Relaxed crystal structures

BaBi2O6 (P-31m), relaxed in PBEsol:
{"group": "P-31m", "cell": {"a": 5.606, "c": 5.727}, "sites": [["Ba", "1a", 0, 0, 0], ["Bi", "2d", "1/3", "2/3", 0.5], ["O", "6k", 0.3789, 0, 0.2917]]}
